Crystal record: InGa3S2Se4 (P1)

InGa3S2Se4 was built from Ga2SSe2 (Imm2; itself a constructed crystal) by replacing 25% of the Ga by In in an ordered pattern.

Our DFT code relaxed the cell in HSE06, with our DFT code's soft PAW datasets, plane waves to 420 eV, Gaussian smearing of 0.02 eV, and energies, forces and stresses corrected to twice the k-points along each axis by r2SCAN's change. A copy was also relaxed with r2SCAN (our DFT code).

Computing times, on virtual CPUs of a shared AMD EPYC server
Method | k-points | One run
HSE06 (our DFT code) | 3×3×3 | 83 s on 2 CPUs
r2SCAN (our DFT code) | 5×5×5 | 3.7 min on 1 CPU
r2SCAN+SOC (our DFT code) | 5×5×5 | 4 min on 4 CPUs
One run is the wall time to compute the 10-atom cell from scratch, at fixed geometry with those k-points, plus any analysis of its bands, orbitals and charges, which differs between methods. Semilocal runs correct the energies, forces and stresses of HSE06 (our DFT code) for a coarse k-mesh, and a single run's time leaves them out.

The formation energy's elemental references include the S8 molecule. The HSE06 k-mesh is coarse, which can put its gap about 0.05 eV off.

Property | Method and value
Band gap (eV) | HSE06 gives 2.20, r2SCAN gives 1.61
Formation energy (eV/atom) | HSE06 gives −0.701, r2SCAN gives −0.727
Volume per atom (Å³) | HSE06 gives 25.81, r2SCAN gives 25.46
Harmonic-mean electron mass (m_e) | r2SCAN gives 0.190

In HSE06 the gap is nearly direct in this ordered cell. Local-orbital LDA in the program GPAW disagrees on the band gap, giving 0.90 eV.

At 0 K, HSE06 finds no imaginary vibration at the zone centre. Its HSE06 energy of mixing from Ga2SSe2 and In2SSe2 in the Imm2 structure is +4 meV/atom.

data_InGa3S2Se4
_symmetry_space_group_name_H-M 'P1'
_symmetry_Int_Tables_number 1
_cell_length_a 6.76
_cell_length_b 6.766
_cell_length_c 6.884
_cell_angle_alpha 100.29
_cell_angle_beta 100.58
_cell_angle_gamma 118.75
loop_
_atom_site_label
_atom_site_fract_x
_atom_site_fract_y
_atom_site_fract_z
S1 0.0995 0.1117 0.8843
S2 0.6418 0.612 0.3798
In1 0.3484 0.6551 0.4988
Ga1 0.8355 0.1581 0.0041
Ga2 0.1509 0.8489 0.0016
Ga3 0.6625 0.3381 0.4977
Se1 0.2721 0.9662 0.3841
Se2 0.7774 0.4527 0.8827
Se3 0.4513 0.7848 0.9047
Se4 0.9402 0.2519 0.3825